Relaxed structures: P4/mmm MnGa(001) on P-3m1 Sm2O2S(0001)

5 cells of MnGa(001) on 3 of Sm2O2S(0001), with [110] along [11-20]; the film is strained by +3.4% and −0.5% in the plane and −1.6% along its normal. The learned potential PET-MAD placed the film on the substrate, for up to three pairs of terminations. DFT then relaxed up to 6 Å on each side of the interface, with the rest of the substrate held and the rest of the film rigid, and the same atoms of each slab alone.

The interface (20 Ga, 20 Mn, 18 O, 9 S and 18 Sm atoms), relaxed in r2SCAN+rVV10:
85
Lattice="3.8919 0 0 -1.946 10.1115 0 0 0 46.08" pbc="T T F"
O -0.001 2.246 6.804
O 1.945 5.616 6.804
O -0.001 8.987 6.804
Sm 1.945 1.122 7.359
Sm -0.001 4.492 7.359
Sm 1.945 7.863 7.359
S 3.889 0.001 9.209
S 1.943 3.371 9.209
S -0.002 6.742 9.209
Sm -0.004 2.245 11.055
Sm 1.942 5.616 11.055
Sm -0.004 8.986 11.055
O 1.946 1.123 11.591
O 0 4.494 11.591
O 1.946 7.864 11.591
O 0 2.247 13.326
O 1.946 5.617 13.326
O 0 8.988 13.326
Sm 1.946 1.123 13.929
Sm 0 4.494 13.929
Sm 1.946 7.864 13.929
S 0 0 15.819
S 1.946 3.371 15.819
S 0 6.741 15.819
Sm 0 2.247 17.708
Sm 1.946 5.617 17.708
Sm 0 8.988 17.708
O 1.946 1.123 18.311
O 0 4.494 18.311
O 1.946 7.864 18.311
O 0 2.247 20.046
O 1.946 5.617 20.046
O 0 8.988 20.046
Sm -0.004 4.496 20.629
Sm 1.95 7.864 20.647
Sm 1.947 1.124 20.654
S 1.912 3.357 22.474
S 0.025 6.731 22.476
S 0.017 0.052 22.65
Sm 1.98 5.544 24.316
Sm -0.11 2.362 24.43
Sm 0.056 8.839 24.468
O 2.025 7.695 24.9
O 0.032 4.607 25.049
O 1.796 2.203 25.554
Mn 2.263 7.501 26.895
Mn 0.259 5.188 26.983
Mn 0.516 1.087 27.189
Mn 2.297 3.097 27.238
Mn 0.407 9.341 27.431
Ga 2.272 5.255 28.798
Ga 0.351 7.188 28.826
Ga 0.359 3.212 28.918
Ga 2.375 1.2 29.021
Ga -1.548 9.231 29.028
Mn 2.319 3.234 30.691
Mn 0.366 5.224 30.688
Mn 2.318 7.194 30.723
Mn 0.393 9.232 30.729
Mn 0.4 1.197 30.755
Ga 2.328 1.172 32.508
Ga 0.382 3.195 32.508
Ga 2.328 5.217 32.508
Ga 0.382 7.239 32.508
Ga -1.564 9.262 32.508
Mn 0.382 1.172 34.299
Mn 2.328 3.195 34.299
Mn 0.382 5.217 34.299
Mn 2.328 7.239 34.299
Mn 0.382 9.262 34.299
Ga 2.328 1.172 36.091
Ga 0.382 3.195 36.091
Ga 2.328 5.217 36.091
Ga 0.382 7.239 36.091
Ga -1.564 9.262 36.091
Mn 0.382 1.172 37.883
Mn 2.328 3.195 37.883
Mn 0.382 5.217 37.883
Mn 2.328 7.239 37.883
Mn 0.382 9.262 37.883
Ga 2.328 1.172 39.675
Ga 0.382 3.195 39.675
Ga 2.328 5.217 39.675
Ga 0.382 7.239 39.675
Ga -1.564 9.262 39.675

The strained slab of P4/mmm MnGa(001) alone (20 Ga and 20 Mn atoms), relaxed in r2SCAN+rVV10:
40
Lattice="3.8919 0 0 -1.946 10.1115 0 0 0 25.6" pbc="T T F"
Mn 0.84 1.295 6.578
Mn 2.786 3.317 6.578
Mn 0.84 5.34 6.578
Mn -1.106 7.362 6.578
Mn 0.84 9.384 6.578
Ga 2.786 1.295 8.338
Ga 0.84 3.317 8.338
Ga 2.786 5.34 8.338
Ga 0.84 7.362 8.338
Ga -1.106 9.384 8.338
Mn 0.84 1.295 10.12
Mn 2.786 3.317 10.12
Mn 0.84 5.34 10.12
Mn -1.106 7.362 10.12
Mn 0.84 9.384 10.12
Ga 2.786 1.295 11.904
Ga 0.84 3.317 11.904
Ga 2.786 5.34 11.904
Ga 0.84 7.362 11.904
Ga -1.106 9.384 11.904
Mn 0.84 1.295 13.696
Mn 2.786 3.317 13.696
Mn 0.84 5.34 13.696
Mn -1.106 7.362 13.696
Mn 0.84 9.384 13.696
Ga 2.786 1.295 15.488
Ga 0.84 3.317 15.488
Ga 2.786 5.34 15.488
Ga 0.84 7.362 15.488
Ga -1.106 9.384 15.488
Mn 0.84 1.295 17.279
Mn 2.786 3.317 17.279
Mn 0.84 5.34 17.279
Mn -1.106 7.362 17.279
Mn 0.84 9.384 17.279
Ga 2.786 1.295 19.071
Ga 0.84 3.317 19.071
Ga 2.786 5.34 19.071
Ga 0.84 7.362 19.071
Ga -1.106 9.384 19.071

The interface (20 Ga, 20 Mn, 18 O, 9 S and 18 Sm atoms), relaxed in r2SCAN+rVV10:
85
Lattice="3.8919 0 0 -1.946 10.1115 0 0 0 46.08" pbc="T T F"
O -0.001 2.246 6.672
O 1.945 5.616 6.672
O -0.001 8.987 6.672
Sm 1.945 1.122 7.228
Sm -0.001 4.492 7.228
Sm 1.945 7.863 7.228
S 3.889 0.001 9.077
S 1.943 3.371 9.077
S -0.002 6.742 9.077
Sm -0.004 2.245 10.923
Sm 1.942 5.616 10.923
Sm -0.004 8.986 10.923
O 1.946 1.123 11.459
O 0 4.494 11.459
O 1.946 7.864 11.459
O 0 2.247 13.194
O 1.946 5.617 13.194
O 0 8.988 13.194
Sm 1.946 1.123 13.797
Sm 0 4.494 13.797
Sm 1.946 7.864 13.797
S 0 0 15.687
S 1.946 3.371 15.687
S 0 6.741 15.687
Sm 0 2.247 17.576
Sm 1.946 5.617 17.576
Sm 0 8.988 17.576
O 1.946 1.123 18.179
O 0 4.494 18.179
O 1.946 7.864 18.179
O 0 2.247 19.914
O 1.946 5.617 19.914
O 0 8.988 19.914
Sm 1.946 1.131 20.522
Sm 0 4.5 20.484
Sm 1.946 7.869 20.511
S 1.946 3.39 22.27
S 0.001 6.76 22.344
S 0.001 0.083 22.553
Sm 1.946 5.532 24.177
Sm -0.002 2.526 24.311
Sm 0.002 8.851 24.323
O 1.949 7.705 24.959
O 0 5.052 25.09
O 1.944 3.199 25.155
Ga 0.002 0.958 26.844
Ga 0.002 5.237 27.01
Ga 1.944 7.471 26.976
Ga 1.946 3.12 27.057
Ga 0.001 9.394 27.18
Mn 1.947 5.287 28.605
Mn 0 3.203 28.665
Mn -0.001 7.288 28.679
Mn 1.946 1.222 28.81
Mn 1.947 9.33 28.851
Ga -0.001 5.271 30.429
Ga 0 1.254 30.509
Ga 1.948 3.28 30.459
Ga 1.946 7.268 30.463
Ga 0.001 9.305 30.516
Mn 1.946 1.233 32.261
Mn 0 3.255 32.261
Mn 1.946 5.278 32.261
Mn 0 7.3 32.261
Mn 1.946 9.322 32.261
Ga 0 1.233 34.053
Ga 1.946 3.255 34.053
Ga 0.001 5.278 34.053
Ga 1.946 7.3 34.053
Ga 0.001 9.322 34.053
Mn 1.946 1.233 35.844
Mn 0 3.255 35.844
Mn 1.946 5.278 35.844
Mn 0 7.3 35.844
Mn 1.946 9.322 35.844
Ga 0 1.233 37.636
Ga 1.946 3.255 37.636
Ga 0.001 5.278 37.636
Ga 1.946 7.3 37.636
Ga 0.001 9.322 37.636
Mn 1.946 1.233 39.428
Mn 0 3.255 39.428
Mn 1.946 5.278 39.428
Mn 0 7.3 39.428
Mn 1.946 9.322 39.428

The strained slab of P4/mmm MnGa(001) alone (20 Ga and 20 Mn atoms), relaxed in r2SCAN+rVV10:
40
Lattice="3.8919 0 0 -1.946 10.1115 0 0 0 25.6" pbc="T T F"
Ga -0.001 1.272 6.529
Ga 1.945 3.294 6.529
Ga -0.001 5.316 6.529
Ga 1.945 7.338 6.529
Ga -0.001 9.361 6.529
Mn 1.945 1.272 8.321
Mn -0.001 3.294 8.321
Mn 1.945 5.316 8.321
Mn -0.001 7.338 8.321
Mn 1.945 9.361 8.321
Ga -0.001 1.272 10.112
Ga 1.945 3.294 10.112
Ga -0.001 5.316 10.112
Ga 1.945 7.338 10.112
Ga -0.001 9.361 10.112
Mn 1.945 1.272 11.904
Mn -0.001 3.294 11.904
Mn 1.945 5.316 11.904
Mn -0.001 7.338 11.904
Mn 1.945 9.361 11.904
Ga -0.001 1.272 13.696
Ga 1.945 3.294 13.696
Ga -0.001 5.316 13.696
Ga 1.945 7.338 13.696
Ga -0.001 9.361 13.696
Mn 1.945 1.272 15.488
Mn -0.001 3.294 15.488
Mn 1.945 5.316 15.488
Mn -0.001 7.338 15.488
Mn 1.945 9.361 15.488
Ga -0.001 1.272 17.279
Ga 1.945 3.294 17.279
Ga -0.001 5.316 17.279
Ga 1.945 7.338 17.279
Ga -0.001 9.361 17.279
Mn 1.945 1.272 19.071
Mn -0.001 3.294 19.071
Mn 1.945 5.316 19.071
Mn -0.001 7.338 19.071
Mn 1.945 9.361 19.071
